Relaxed crystal structures

Cs2Se (P42/mnm), relaxed in r2SCAN+rVV10:
{"group": "P4_2/mnm", "cell": {"a": 7.801, "c": 5.807}, "sites": [["Se", "2a", 0, 0, 0], ["Cs", "4f", 0.3165, 0.3165, 0]]}

Cs8Se3 (Pm-3m), relaxed in r2SCAN+rVV10:
{"group": "Pm-3m", "cell": {"a": 8.493}, "sites": [["Cs", "8g", 0.2581, 0.2581, 0.2581], ["Se", "3c", 0, 0.5, 0.5]]}

Cs2Se (P4/nmm), relaxed in r2SCAN+rVV10:
{"group": "P4/nmm", "origin": 2, "cell": {"a": 5.404, "c": 9.028}, "sites": [["Cs", "2a", 0.75, 0.25, 0], ["Cs", "2c", 0.25, 0.25, 0.3664], ["Se", "2c", 0.25, 0.25, 0.7505]]}

Cs2Se (P-3m1), relaxed in r2SCAN+rVV10:
{"group": "P-3m1", "cell": {"a": 5.497, "c": 5.302}, "sites": [["Se", "1a", 0, 0, 0], ["Cs", "2d", "1/3", "2/3", 0.2852]]}
